Relaxed structures: amorphous SiO2/HfO2 with an oxide layer of 75% Ga and 25% Ac

Each slab has the added oxide between SiO2 below and HfO2 above. Learned potentials melted, quenched and relaxed it. DFT then relaxed only its middle, for up to 12 steps.

A slab (Ac2Ga6Hf24O108Si24), relaxed in r2SCAN:
164
Lattice="10.5 0 0 0 10.5 0 0 0 29" pbc="T T F"
O 9.89 1.242 5.214
O 2.17 0.05 5.255
O 4.675 0.869 5.28
O 7.197 1.579 5.457
O 4.207 8.718 5.617
O 5.341 3.475 5.735
Si 0.76 0.581 5.908
Si 3.661 10.243 5.885
Si 5.706 1.906 6
O 4.379 6.017 5.994
O 2.787 3.875 6.097
Si 8.631 1.666 6.207
Si 4.265 4.461 6.449
Si 4.683 7.5 6.607
O 0.191 9.733 6.614
O 1.183 1.843 6.833
O 8.65 3.185 6.797
O 0.354 4.46 6.765
O 6.298 7.531 6.869
Si 1.56 3.396 7.044
O 8.454 5.859 7.171
O 8.646 0.603 7.45
Si 9.352 4.511 7.4
O 3.704 10.429 7.51
O 5.608 1.663 7.617
Si 7.62 7.162 7.756
O 8.622 8.437 7.753
Si 9.533 9.768 7.757
O 3.813 7.754 7.963
O 4.452 4.374 8.073
Si 4.726 0.668 8.54
O 2.054 3.38 8.589
O 9.582 4.357 8.996
Si 3.574 3.39 9.146
O 10.423 9.95 9.102
O 7.084 6.72 9.223
O 3.954 1.823 9.368
Si 3.375 7.859 9.511
O 5.583 10.227 9.508
O 2.626 9.304 9.702
O 2.233 6.854 10.12
Si 1.15 9.882 10.173
O 4.734 7.507 10.345
Si 9.903 4.628 10.542
Si 6.328 7.242 10.556
O 3.632 3.89 10.697
O 1.428 0.783 10.864
O 0.64 3.693 10.851
O 10.312 6.191 10.891
O 7.049 8.634 10.924
Si 6.323 10.08 10.965
O 7.419 0.753 11.178
Si 1.073 7.136 11.245
O 0.567 8.712 11.196
O 8.64 4.244 11.468
Ga 0.659 2.174 11.712
O 6.558 6.126 11.751
Si 3.555 3.211 12.176
O 5.255 10.022 12.16
O 3.936 1.657 12.289
O 9.821 1.258 12.496
Si 8.219 0.875 12.604
Ga 8.001 5.326 12.708
O 1.599 7.068 12.781
O 2.039 3.204 12.863
Si 4.074 0.218 13.009
O 2.755 9.734 12.975
Ga 5.219 5.673 13.132
O 4.356 4.135 13.172
O 4.735 7.333 13.284
O 8.293 9.927 13.305
Ga 3.092 7.938 13.432
O 7.494 1.979 13.544
O 9.173 6.054 13.919
Ac 10.447 9.559 13.895
O 6.68 4.796 13.992
O 0.174 3.853 14.355
Si 1.826 3.788 14.465
O 4.424 0.291 14.602
O 2.358 5.279 14.87
Si 9.736 4.995 15.005
Ga 8.101 1.86 15.231
O 3.008 8.082 15.322
O 2.232 2.561 15.386
Si 6.833 4.2 15.527
O 9.578 0.977 15.567
O 8.481 4.075 15.572
Ga 1.71 6.73 15.866
O 0.528 8.322 15.941
O 6.582 2.646 16.117
Hf 3.978 9.669 16.126
O 0.047 5.642 16.24
O 6.074 5.236 16.444
O 5.656 8.81 16.571
Ac 0.792 1.885 17.145
O 2.363 10.106 17.429
O 1.817 6.837 17.8
Hf 0.69 8.733 17.898
O 1.746 3.944 18.024
O 4.778 0.193 18.059
O 4.329 3.553 18.091
O 9.624 3.689 18.055
O 10.058 10.354 18.103
O 4.332 7.048 18.196
O 9.8 7.204 18.247
Hf 5.447 5.314 18.32
Hf 5.68 2.067 18.41
Hf 0.335 5.328 18.372
Hf 5.76 8.534 18.491
O 7.543 1.513 18.937
O 6.808 6.741 18.874
O 6.692 3.877 19.06
O 7.468 9.129 19.322
O 2.143 1.709 19.448
Hf 3.198 0.037 19.509
Hf 8.853 0.094 19.643
Hf 8.539 3.381 19.631
Hf 2.916 3.609 19.611
O 1.978 8.826 19.61
Hf 2.946 7.016 19.683
Hf 8.535 7.297 19.722
O 1.716 5.422 20.003
O 4.648 1.818 20.111
O 4.33 5.306 20.123
O 9.416 5.331 20.062
O 4.524 8.87 20.111
O 9.767 1.847 20.201
O 9.805 8.834 20.244
O 3.281 0.091 21.799
O 8.532 0.088 21.792
O 3.29 3.584 21.798
O 8.541 3.577 21.794
O 3.283 7.093 21.802
O 8.535 7.087 21.794
O 0.559 0.088 21.993
O 5.809 0.086 21.994
O 0.569 3.585 21.986
O 5.818 3.586 21.986
O 0.561 7.087 21.993
O 5.81 7.088 21.995
Hf 4.697 1.837 22.281
Hf 9.947 1.837 22.278
Hf 4.701 5.335 22.282
Hf 9.953 5.333 22.277
Hf 4.695 8.839 22.287
Hf 9.946 8.838 22.279
Hf 2.03 0.088 23.383
Hf 7.282 0.086 23.379
Hf 2.034 3.585 23.38
Hf 7.286 3.582 23.377
Hf 2.032 7.087 23.384
Hf 7.285 7.085 23.379
O 8.58 5.332 23.745
O 8.576 8.837 23.749
O 0.883 1.841 23.808
O 3.325 1.838 23.755
O 6.135 1.839 23.807
O 8.575 1.832 23.752
O 0.889 5.335 23.806
O 3.329 5.336 23.751
O 6.141 5.333 23.807
O 0.883 8.838 23.806
O 3.324 8.843 23.759
O 6.136 8.836 23.809

A slab (Ac2Ga6Hf24O108Si24), relaxed in r2SCAN:
164
Lattice="10.5 0 0 0 10.5 0 0 0 29" pbc="T T F"
O 8.114 7.74 5.35
O 2.688 8.373 5.253
O 5.634 8.903 5.292
O 8.917 5.226 5.585
O 0.233 7.231 5.574
O 9.83 2.774 5.797
O 2.514 5.866 5.922
O 7.098 3.295 6.001
Si 9.237 6.753 6.013
Si 4.132 8.754 5.954
O 1.936 1.716 6.073
Si 1.753 7.309 6.1
Si 7.04 8.724 6.096
O 4.945 4.82 6.243
O 4.581 2.198 6.262
Si 8.638 3.799 6.298
O 7.721 10.191 6.316
Si 0.407 1.832 6.624
O 3.812 10.216 6.562
O 10.269 0.332 6.669
Si 5.612 3.394 6.666
Si 3.354 1.25 6.774
Si 3.883 5.871 6.818
O 4.424 7.41 6.843
Si 8.854 0.055 7.428
O 9.16 6.843 7.636
O 6.888 8.104 7.618
O 1.863 7.658 7.72
O 8.757 3.938 7.925
O 0.353 2.418 8.163
O 3.043 1.366 8.342
O 8.46 1.379 8.278
O 5.71 3.415 8.271
O 3.432 5.638 8.373
Si 8.254 7.881 8.49
O 9.001 9.326 8.473
Si 9.342 2.672 8.756
Si 2.546 6.866 8.998
O 3.394 8.062 9.678
Si 5.619 3.68 9.843
O 7.854 7.052 9.789
Si 3.513 1.387 9.933
O 1.544 6.312 10.141
O 5.696 5.313 10.191
O 4.412 10.491 10.185
O 4.312 2.776 10.277
O 9.468 2.915 10.312
O 6.873 2.958 10.5
Si 4.346 8.909 10.624
Si 6.554 6.638 10.666
O 5.757 8.095 10.686
O 2.315 1.335 11.073
Si 8.237 2.71 11.341
Si 1.041 6.564 11.679
O 9.955 6.289 11.761
O 8.217 1.259 11.986
O 7.184 6.352 12.116
O 1.377 8.126 12.088
O 3.916 8.873 12.194
O 8.33 3.878 12.45
O 8.664 8.486 12.408
Si 8.684 6.904 12.585
Si 1.935 1.365 12.668
O 1.857 5.666 12.755
Si 2.498 8.838 13.004
O 0.38 1.723 13.078
Ac 7.178 10.044 13.057
O 2.107 10.367 13.306
O 2.772 2.45 13.535
O 6.266 1.98 13.772
Ga 7.605 3.212 13.899
O 8.744 6.487 14.148
Ga 2.357 6.153 14.414
O 2.751 7.972 14.391
Si 10.292 1.588 14.584
O 4.808 0.08 14.763
O 9.417 0.252 14.782
O 9.195 2.781 14.915
O 3.792 5.106 15.016
Si 5.449 1.504 15.098
Hf 2.588 3.257 15.328
O 7.07 4.119 15.402
O 7.423 8.931 15.502
O 1.385 4.98 15.577
O 1.022 1.847 15.676
O 4.512 2.731 15.675
Hf 8.205 7.061 15.925
O 6.175 6.585 16.145
Hf 5.373 4.774 16.184
O 6.531 1.354 16.287
Ac 4.755 8.681 16.29
Ga 8.86 9.897 16.306
O 9.93 8.295 16.396
Ga 8.614 3.645 16.466
O 9.211 5.367 16.588
Ga 0.443 5.131 17.154
O 2.7 7.711 17.322
O 2.531 3.108 17.498
O 10.338 0.047 17.567
O 10.329 3.365 17.631
Hf 0.971 8.687 17.704
O 2.345 10.462 17.802
O 7.901 10.347 17.9
Hf 1.09 1.65 17.969
O 7.705 3.085 17.957
O 4.952 4.443 18.068
O 8.091 7.097 18.117
O 0.621 6.645 18.19
Hf 6.487 1.3 18.258
O 5.17 10.123 18.276
O 4.89 7.293 18.701
Ga 3.118 7.029 19.104
Hf 3.615 3.526 19.211
O 4.854 1.889 19.319
Hf 3.609 0.061 19.387
Hf 6.615 7.031 19.434
O 10.323 8.692 19.448
O 10.234 1.637 19.541
Hf 9.071 3.32 19.465
Hf 9.561 6.726 19.52
Hf 9.135 10.366 19.454
O 2.361 1.755 19.774
O 10.197 4.909 19.75
O 2.749 5.314 19.775
O 2.618 8.712 19.865
O 7.712 1.539 19.95
O 7.609 5.331 19.962
O 7.592 8.692 20.02
O 3.695 3.458 21.558
O 8.946 3.451 21.56
O 3.701 6.951 21.558
O 8.949 6.953 21.557
O 3.699 10.449 21.561
O 8.949 10.45 21.56
O 1.176 6.954 21.75
O 1.17 3.452 21.755
O 6.42 3.452 21.754
O 6.425 6.953 21.757
O 1.173 10.452 21.755
O 6.423 10.451 21.752
Hf 2.286 1.702 22.044
Hf 7.537 1.702 22.044
Hf 2.288 5.203 22.042
Hf 7.536 5.202 22.043
Hf 2.292 8.703 22.044
Hf 7.541 8.702 22.045
Hf 4.949 3.452 23.142
Hf 10.2 3.451 23.144
Hf 4.954 6.952 23.144
Hf 10.207 6.952 23.139
Hf 10.204 10.45 23.143
Hf 4.957 10.45 23.142
O 3.66 1.708 23.513
O 8.909 1.703 23.517
O 3.657 5.205 23.518
O 8.909 5.205 23.514
O 3.665 8.701 23.518
O 8.915 8.703 23.517
O 0.849 1.701 23.571
O 6.1 1.7 23.567
O 0.85 5.202 23.565
O 6.099 5.201 23.568
O 0.856 8.7 23.567
O 6.106 8.703 23.569

A slab (Ac2Ga6Hf24O108Si24), relaxed in r2SCAN:
164
Lattice="10.5 0 0 0 10.5 0 0 0 29" pbc="T T F"
O 8.064 9.692 5.237
O 6.904 7.275 5.479
O 8.141 2.042 5.679
O 1.685 6.778 5.748
O 1.143 9.414 5.742
O 9.667 7.594 5.753
O 4.306 6.373 5.875
Si 8.178 8.204 5.943
O 1.596 1.596 6.056
O 2.412 4.269 6.117
Si 8.206 0.493 6.232
Si 0.683 7.931 6.276
O 10.346 3.455 6.431
Si 2.838 5.842 6.402
Si 5.647 7.048 6.531
Si 0.858 0.258 6.624
O 9.749 0.4 6.746
Si 1.409 3.101 6.689
Si 8.802 3.103 6.755
O 8.108 4.556 6.93
O 6.993 0.261 7.327
O 5.395 8.51 7.26
O 7.948 8.412 7.563
O 6.148 6.028 7.679
O 0.767 7.976 7.907
O 2.857 6.079 7.996
Si 6.639 9.309 7.996
O 1.36 10.481 8.147
O 8.52 2.298 8.152
Si 7.375 5.182 8.247
O 1.627 2.932 8.276
Si 0.899 9.18 8.997
O 6.852 3.969 9.181
O 5.676 1.897 9.291
Si 7.275 2.427 9.287
O 8.33 6.023 9.283
Si 3.236 5.585 9.478
O 4.039 4.197 9.553
O 6.614 9.455 9.6
Si 1.622 2.208 9.771
O 3.172 1.722 9.942
O 2.132 8.675 9.859
O 10.109 9.37 9.885
O 0.253 1.319 10.009
Si 4.498 2.688 10.146
O 1.822 5.532 10.259
O 4.019 6.804 10.313
O 7.881 2.103 10.69
Si 9.01 5.708 10.716
O 9.681 4.232 10.751
Si 10.095 0.118 10.923
Si 3.108 8.051 10.93
O 10.192 6.807 11.017
Si 7.209 9.51 11.101
O 1.509 3.085 11.162
O 3.955 9.308 11.383
O 8.54 10.377 11.403
Si 1.113 6.229 11.542
O 4.943 3.001 11.684
O 7.349 8.02 11.659
Si 0.203 3.689 11.908
O 8.069 5.718 12.07
O 2.192 7.314 12.095
O 6.169 10.223 12.136
O 0.499 0.023 12.243
O 0.789 5.058 12.624
Si 4.688 9.765 12.744
Ac 7.144 1.982 12.875
Si 7.755 7.082 12.923
O 10.013 2.689 12.962
Ac 4.727 5.212 13.11
O 4.222 0.689 13.346
Ga 0.003 1.02 13.684
O 4.618 8.498 13.68
O 8.965 7.782 13.783
O 6.578 6.803 13.968
O 6.542 4.037 14.111
O 8.883 0.513 14.269
Hf 3.135 1.998 14.382
O 3.087 3.952 14.537
O 1.423 1.077 14.845
Ga 8.414 9.434 14.942
O 1.09 6.587 15.184
O 6.65 9.493 15.25
O 4.229 6.216 15.275
Ga 9.828 6.939 15.308
O 6.389 1.772 15.463
Hf 5.416 7.807 15.474
Hf 7.155 3.525 15.94
O 8.895 5.496 15.999
Ga 5.442 0.344 16.133
O 3.712 1.388 16.085
Hf 2.467 5.679 16.151
O 9.328 8.515 16.203
O 4.238 9.256 16.249
O 8.929 2.802 16.526
Ga 1.961 0.638 16.76
O 1.332 4.564 17.379
O 0.8 1.936 17.455
O 6.072 3.87 17.481
O 5.819 7.485 17.566
O 0.844 9.815 17.622
Si 9.684 2.117 17.797
Hf 9.781 5.184 17.782
O 2.948 6.902 17.752
O 5.898 10.438 17.878
O 0.139 7.024 17.966
Ga 9.841 8.734 18.027
O 3.163 0.223 18.235
Hf 4.401 8.933 18.284
O 8.793 0.92 18.441
O 9.827 3.398 18.809
O 8.298 5.827 18.847
O 3.45 3.413 18.944
O 8.23 8.752 18.957
Hf 1.509 3.424 19.225
Hf 5.347 3.546 19.261
Hf 6.899 7.041 19.305
Hf 1.692 7.083 19.337
Hf 7.185 0.05 19.375
Hf 1.708 10.313 19.495
O 3.004 8.652 19.711
O 6.005 1.742 19.894
O 0.871 5.269 19.875
O 5.694 5.413 19.902
O 0.449 8.715 19.884
O 5.811 8.851 19.886
O 0.918 1.633 19.975
O 1.846 -0.001 21.55
O 7.096 0.005 21.557
O 1.846 3.506 21.551
O 7.102 3.502 21.559
O 1.85 7.001 21.55
O 7.101 6.996 21.555
O 9.816 0.002 21.742
O 4.571 3.502 21.744
O 9.823 7.005 21.747
O 4.57 0.005 21.752
O 9.822 3.506 21.755
O 4.574 7.002 21.752
Hf 0.432 1.752 22.03
Hf 5.686 1.754 22.042
Hf 0.437 5.256 22.036
Hf 5.688 5.251 22.038
Hf 0.436 8.756 22.032
Hf 5.684 8.753 22.038
Hf 3.095 0.002 23.137
Hf 8.35 0.001 23.139
Hf 3.098 3.501 23.134
Hf 8.35 3.503 23.145
Hf 3.098 7.001 23.138
Hf 8.351 7.002 23.14
O 1.799 1.752 23.503
O 7.052 1.756 23.518
O 1.801 5.257 23.513
O 7.053 5.252 23.517
O 1.803 8.754 23.507
O 7.055 8.752 23.509
O 9.494 1.748 23.558
O 4.241 1.756 23.563
O 4.243 5.248 23.558
O 9.496 5.257 23.563
O 4.244 8.751 23.563
O 9.497 8.755 23.56

A slab (Ac2Ga6Hf24O108Si24), relaxed in r2SCAN:
164
Lattice="10.5 0 0 0 10.5 0 0 0 29" pbc="T T F"
O 3.106 8.949 5.264
O 0.48 10.253 5.293
O 5.95 8.423 5.415
O 4.925 0.256 5.745
Si 4.584 9.181 5.942
O 8.492 9.428 5.852
O 8.967 1.576 5.994
Si 1.683 9.349 5.987
O 7.892 6.78 6.09
Si 9.61 0.079 6.172
Si 7.364 8.308 6.26
O 0.907 7.991 6.381
O 6.48 2.259 6.508
O 8.209 4.13 6.684
O 10.202 5.732 6.803
Si 5.309 1.259 6.949
Si 8.014 2.541 6.916
Si 8.597 5.654 7.034
O 3.987 2.076 7.317
O 2.145 10.183 7.299
Si 0.682 6.831 7.459
O 4.511 8.769 7.536
O 10.131 0.107 7.729
O 2.105 6.207 7.831
O 7.072 8.589 7.843
O 5.833 0.377 8.212
Si 1.116 0.447 8.292
O 1.533 2.036 8.277
O 8.243 2.182 8.488
Si 3.064 2.583 8.515
Si 5.747 9.278 8.482
O 3.358 4.165 8.583
O 8.265 6.064 8.584
O 0.012 7.313 8.864
Si 2.675 5.5 9.15
Si 9.172 6.786 9.715
O 1.508 10.287 9.728
O 3.644 1.946 9.893
O 1.406 4.816 9.882
Si 8.174 1.904 10.081
O 3.415 6.549 10.094
O 5.629 9.14 10.074
O 7.612 0.399 10.356
O 9.526 5.549 10.717
O 8.448 7.86 10.72
O 9.624 2.09 10.822
O 7.139 2.847 10.895
Si 0.532 5.227 11.149
Si 6.326 10.226 11.076
Si 1.882 9.891 11.261
Si 3.862 1.645 11.447
Si 2.731 6.954 11.532
O 5.265 0.814 11.642
O 2.846 8.57 11.559
O 1.139 6.631 11.69
O 2.705 0.631 11.962
O 0.513 9.681 12.006
O 0.633 3.958 12.121
Si 10.048 2.761 12.278
O 3.736 3.01 12.324
O 6.341 4.814 12.265
Si 7.986 8.091 12.294
O 6.911 9.362 12.329
Si 7.175 3.435 12.417
O 3.353 5.775 12.464
O 8.752 3.57 12.825
O 7.466 6.779 13.04
Si 3.502 4.358 13.231
O 0.165 1.65 13.254
O 9.144 8.51 13.34
O 6.615 2.529 13.629
Si 6.191 5.76 13.642
Hf 10.14 10.219 13.668
O 5.189 7.006 13.991
O 4.815 4.594 14.141
O 2.324 4.051 14.297
Ga 6.643 0.368 14.575
O 8.464 0.637 14.55
O 1.335 6.947 14.832
O 7.028 5.099 14.906
O 0.946 9.813 15.038
O 5.169 1.232 15.107
Ac 9.1 6.494 15.151
Ac 2.394 1.428 15.39
Hf 5.825 3.228 15.357
Ga 5.234 8.085 15.399
O 6.689 9.208 15.423
Ga 1.748 5.32 15.498
O 3.651 8.974 15.689
Ga 1.873 8.39 15.77
O 0.065 4.74 15.901
Ga 8.971 1.567 16.116
O 4.006 3.088 16.248
O 0.156 2.124 16.337
O 7.539 2.764 16.412
O 8.789 7.989 16.842
O 5.491 7.616 17.264
O 8.51 0.245 17.387
O 2.248 5.213 17.355
O 2.562 0.128 17.477
O 2.079 7.928 17.547
O 5.682 4.613 17.614
Hf 7.333 8.972 17.604
Hf 0.269 3.946 17.742
O 5.529 10.206 17.717
Hf 3.832 8.995 17.91
O 9.008 5.303 17.974
Hf 3.699 3.816 18.066
O 1.879 2.749 18.204
Hf 7.557 3.866 18.228
O 9.379 2.787 18.597
Hf 5.574 6.326 19.112
O 7.348 7.471 19.11
Hf 2.183 1.028 19.177
Hf 8.964 0.95 19.23
O 4.103 2.195 19.167
O 7.091 2.192 19.239
Hf 1.873 6.574 19.178
Hf 5.602 0.894 19.29
Ga 9.045 6.666 19.333
O 3.88 7.526 19.331
O 0.164 7.486 19.41
O 0.331 0.239 19.58
O 0.686 4.891 19.553
O 7.377 10.136 19.65
O 3.886 5.051 19.654
O 3.779 10.193 19.7
O 7.086 4.992 19.782
O 2.069 0.938 21.325
O 5.57 0.938 21.329
O 9.07 0.939 21.329
O 2.071 6.19 21.334
O 5.57 6.186 21.332
O 9.074 6.19 21.331
O 2.074 3.663 21.524
O 5.572 3.659 21.525
O 9.073 3.663 21.529
O 2.073 8.911 21.527
O 5.574 8.909 21.523
O 9.072 8.911 21.525
Hf 0.323 4.778 21.816
Hf 3.824 4.776 21.814
Hf 7.323 4.775 21.814
Hf 0.322 10.026 21.81
Hf 3.824 10.024 21.809
Hf 7.324 10.026 21.812
Hf 2.073 2.188 22.911
Hf 5.572 2.187 22.915
Hf 9.073 2.188 22.915
Hf 2.072 7.44 22.919
Hf 5.572 7.438 22.915
Hf 9.072 7.439 22.916
O 0.322 0.893 23.282
O 3.822 0.892 23.28
O 7.323 0.892 23.286
O 0.325 3.333 23.339
O 3.822 3.334 23.339
O 7.321 3.333 23.341
O 0.322 6.144 23.29
O 3.824 6.143 23.287
O 7.323 6.143 23.285
O 0.322 8.586 23.338
O 3.824 8.585 23.339
O 7.321 8.584 23.34

A slab (Ac2Ga6Hf24O108Si24), relaxed in r2SCAN:
164
Lattice="10.5 0 0 0 10.5 0 0 0 29" pbc="T T F"
O 5.563 3.87 5.288
O 8.309 4.967 5.302
O 2.836 3.386 5.522
O 0.028 6.51 5.562
O 0.514 9.245 5.678
O 0.252 3.848 5.786
O 1.137 1.319 5.98
Si 7.028 4.199 5.99
Si 9.777 5.136 6.024
O 6.629 0.207 6.183
O 9.182 0.542 6.202
O 7.637 2.713 6.198
Si 4.324 3.213 6.165
O 4.456 1.588 6.293
Si 1.472 2.885 6.259
O 4.326 9.26 6.342
Si 0.607 7.782 6.392
Si 0.201 0.11 6.513
Si 5.103 0.162 6.735
Si 7.81 1.194 6.698
O 2.194 7.564 6.71
O 6.644 5.121 7.285
Si 3.623 8.075 7.281
O 4.559 6.758 7.494
O 4.365 4.037 7.587
O 9.522 5.233 7.611
O 10.154 7.907 7.715
O 1.792 2.909 7.85
Si 5.218 5.362 8.053
O 0.399 10.289 8.134
O 5.194 0.178 8.342
O 7.838 1.337 8.3
O 3.38 8.829 8.706
Si 10.381 8.952 8.947
O 1.768 5.595 8.996
Si 1.556 3.962 9.092
Si 9.228 4.688 9.115
O 8.013 3.642 9.429
Si 4.114 10.126 9.421
O 0.013 3.788 9.541
Si 7.698 2.074 9.725
O 5.198 5.348 9.657
O 9.044 9.277 9.749
O 3.083 0.795 9.835
O 0.998 8.152 9.857
O 9.071 6.041 10.011
O 2.571 3.43 10.213
Si 1.682 6.702 10.238
O 6.249 1.956 10.469
O 3.232 6.891 10.706
O 8.669 1.239 10.758
O 5.924 7.492 10.783
O 4.918 9.829 10.818
Si 2.797 2 10.898
Si 4.758 6.317 10.887
Si 8.864 10.155 11.088
O 0.738 6.071 11.418
Si 9.598 6.063 11.568
Si 6.004 8.879 11.583
O 1.436 1.611 11.679
O 7.482 9.545 11.751
O 4.062 2.248 11.888
O 10.245 10.041 11.937
Si 5.683 2.11 11.998
O 8.927 4.677 12.128
O 4.891 5.71 12.353
Si 1.032 0.344 12.616
O 6.53 3.346 12.632
O 9.137 7.215 12.588
O 2.458 10.086 12.905
O 5.783 0.86 13.051
O 5.276 8.609 13.082
Si 7.773 4.221 13.189
Ga 4.244 10.271 13.371
O 7.204 5.572 13.947
O 0.373 0.83 14.004
O 8.688 3.237 14.113
Hf 5.085 6.695 14.099
Ga 8.72 6.745 14.326
O 1.55 4.266 14.747
Ga 10.302 3.886 14.84
O 3.316 6.537 14.751
Ac 8.597 0.88 15.001
O 4.129 0.091 15.147
O 9.935 5.687 15.206
O 8.363 8.156 15.446
O 0.794 7.941 15.618
Hf 1.603 6.075 15.732
O 5.892 7.062 15.877
Ac 1.807 0.81 15.979
O 6.818 2.431 16.112
O 10.198 2.545 16.151
Hf 5.418 1.054 16.363
Ga 9.896 8.514 16.542
O 6.903 10.156 16.463
O 3.744 2.093 16.893
O 9.868 10.355 16.923
Hf 6.845 8.198 17.105
O 1.258 4.623 17.546
O 2.36 6.813 17.527
O 8.714 4.507 17.834
O 2.283 9.681 17.759
O 5.054 9.042 17.899
Hf 7.179 3.138 18.036
O 5.322 4.105 18.026
O 8.753 8.332 18.045
Hf 10.411 3.183 18.073
Ga 3.373 8.209 18.22
O 5.947 1.454 18.372
O 1.231 1.74 18.389
Ga 3.893 2.881 18.533
O 8.716 1.827 18.572
O 6.878 6.68 18.778
Hf 8.935 10.279 18.908
Hf 1.791 5.695 19.208
Hf 1.931 0.22 19.427
Hf 5.335 5.556 19.431
Hf 8.831 5.8 19.407
O 0.063 6.705 19.358
O 3.755 6.765 19.467
Hf 5.241 10.434 19.459
O 3.68 1.363 19.576
O 3.407 4.207 19.767
O 7.125 9.697 19.762
O 0.098 9.791 19.82
O 10.478 4.207 19.87
O 7.102 4.254 19.896
O 3.514 9.364 19.935
O 1.805 0.175 21.503
O 5.31 0.173 21.502
O 8.808 0.177 21.503
O 1.814 5.426 21.516
O 5.313 5.425 21.516
O 8.816 5.43 21.522
O 1.809 2.899 21.707
O 5.312 2.898 21.704
O 8.811 2.902 21.711
O 1.813 8.146 21.7
O 5.312 8.144 21.7
O 8.812 8.148 21.708
Hf 0.062 4.016 22.004
Hf 3.561 4.014 21.996
Hf 7.061 4.016 22.001
Hf 0.063 9.264 21.984
Hf 3.562 9.262 21.982
Hf 7.061 9.261 21.986
Hf 1.808 1.424 23.091
Hf 5.31 1.424 23.089
Hf 8.809 1.424 23.092
Hf 1.815 6.679 23.098
Hf 5.312 6.678 23.099
Hf 8.815 6.681 23.104
O 0.057 0.129 23.459
O 3.56 0.131 23.454
O 7.058 0.129 23.459
O 0.059 2.57 23.525
O 3.559 2.571 23.52
O 7.058 2.571 23.523
O 0.07 5.383 23.479
O 3.565 5.382 23.471
O 7.062 5.383 23.476
O 0.066 7.827 23.518
O 3.563 7.827 23.519
O 7.061 7.825 23.52

A slab (Ac2Ga6Hf24O108Si24), relaxed in r2SCAN:
164
Lattice="10.5 0 0 0 10.5 0 0 0 29" pbc="T T F"
O 8.124 0.929 5.232
O 9.106 3.44 5.432
O 7.974 6.078 5.376
O 7.489 8.835 5.449
O 5.513 0.102 5.545
O 0.269 1.223 5.504
Si 9.298 1.867 5.87
Si 7.098 10.354 5.894
O 2.879 0.58 6.044
O 4.642 2.486 6.137
Si 7.268 7.373 6.129
Si 8.251 4.642 6.154
O 5.643 7.14 6.169
O 1.047 9.253 6.309
Si 1.318 0.357 6.424
Si 4.408 0.924 6.428
O 6.774 4.021 6.354
O 4.247 4.987 6.391
O 2.831 7.26 6.488
Si 5.257 3.793 6.823
Si 4.265 6.544 6.811
Si 1.547 7.996 7.215
O 7.22 0.104 7.505
O 9.171 1.807 7.49
O 9.016 5.047 7.544
O 0.276 7.023 7.497
O 8.074 7.434 7.563
O 4.71 0.629 8.018
O 1.049 0.831 7.961
Si 9.333 6.546 8.117
O 5.75 8.758 8.322
O 5.366 3.629 8.436
O 4.401 6.579 8.433
Si 10.263 1.562 8.642
O 2.059 8.61 8.622
Si 6.03 10.327 8.559
O 2.837 3.448 8.995
Si 5.147 7.675 9.341
O 0.265 2.862 9.444
O 9.515 0.546 9.676
Si 4.328 3.434 9.652
O 9.295 6.695 9.732
O 6.809 10.491 9.976
Si 1.626 3.421 10.112
Si 2.567 8.844 10.117
O 6.223 7.051 10.328
O 4.13 8.527 10.257
O 4.492 1.966 10.386
O 1.273 4.933 10.592
O 2.448 10.393 10.624
Si 8.318 10.467 10.626
O 4.388 4.614 10.748
O 1.852 7.698 10.983
O 9.011 8.987 11.095
Si 9.15 7.316 11.242
Si 3.326 1.172 11.25
O 2.126 2.348 11.298
Si 1.459 6.23 11.579
O 8.235 0.884 11.938
Si 6.279 7.273 11.962
O 10.44 6.69 12.063
O 7.874 6.941 12.17
Si 4.213 5.006 12.354
O 5.816 8.756 12.38
O 4.161 0.583 12.511
O 2.701 5.731 12.524
O 5.31 6.176 12.636
O 4.574 3.719 13.202
Ac 10.184 0.287 13.272
Ga 4.271 9.308 13.261
Ac 6.402 2.175 13.456
O 2.324 9.458 13.697
O 8.183 3.644 13.98
O 0.152 2.526 14.148
Si 9.579 3.668 14.71
O 8.465 0.411 14.765
O 4.708 8.363 14.762
O 10.38 5.075 14.926
Si 2.345 10.024 15.22
O 3.544 0.581 15.389
O 0.937 0.307 15.501
O 2.821 5.924 15.808
Ga 3.681 7.432 15.845
O 6.232 1.824 15.943
Ga 0.769 2.067 15.99
Ga 1.34 5.016 15.971
O 2.132 3.297 16.229
Ga 7.627 0.543 16.323
O 9.577 3.033 16.29
O 2.403 8.8 16.309
Ga 4.847 0.728 16.591
O 6.185 9.873 16.735
O 4.281 7.431 17.783
O 4.345 2.067 17.928
O 0.794 4.754 17.937
O 8.446 10.318 17.891
O 0.749 2.126 18.027
O 7.744 2.224 18.123
O 4.318 4.573 18.133
O 7.729 4.72 18.134
O 0.684 7.445 18.078
O 7.753 7.686 18.133
O 0.766 9.924 18.245
O 4.101 9.986 18.152
Hf 2.587 3.364 18.267
Hf 9.457 3.382 18.348
Hf 5.912 8.616 18.288
Hf 6.06 3.379 18.442
Hf 2.398 8.678 18.399
Hf 9.569 8.648 18.512
Hf 0.781 0.825 19.646
Hf 7.841 0.813 19.623
Hf 0.755 6.02 19.58
Hf 4.241 5.985 19.573
Hf 7.739 6.106 19.601
Hf 4.252 0.796 19.674
O 2.559 1.94 19.77
O 5.921 7.111 19.784
O 2.561 7.15 19.76
O 5.999 1.921 19.871
O 9.54 1.952 19.871
O 9.501 7.163 19.924
O 6.119 9.867 19.916
O 2.469 4.622 19.995
O 9.58 4.651 20.008
O 6.025 4.605 20.08
O 2.522 9.9 20.114
O 9.478 9.879 20.133
O 0.774 0.513 21.737
O 4.274 0.52 21.733
O 7.774 0.521 21.736
O 0.778 5.763 21.741
O 4.274 5.772 21.738
O 7.773 5.773 21.741
O 0.776 3.237 21.931
O 4.275 3.246 21.934
O 7.778 3.247 21.929
O 0.774 8.487 21.922
O 4.275 8.494 21.936
O 7.774 8.494 21.934
Hf 2.525 4.359 22.223
Hf 6.026 4.363 22.219
Hf 9.528 4.361 22.222
Hf 2.523 9.608 22.215
Hf 6.024 9.611 22.221
Hf 9.525 9.61 22.216
Hf 0.774 1.77 23.322
Hf 4.274 1.773 23.319
Hf 7.775 1.777 23.318
Hf 0.775 7.025 23.32
Hf 4.274 7.023 23.325
Hf 7.774 7.026 23.325
O 2.523 0.478 23.687
O 6.022 0.483 23.69
O 9.523 0.48 23.689
O 6.027 2.923 23.744
O 9.525 2.922 23.748
O 2.527 5.73 23.695
O 6.023 5.732 23.693
O 9.525 5.732 23.694
O 2.519 8.172 23.746
O 9.528 8.174 23.745
O 2.522 2.919 23.752
O 6.025 8.174 23.753
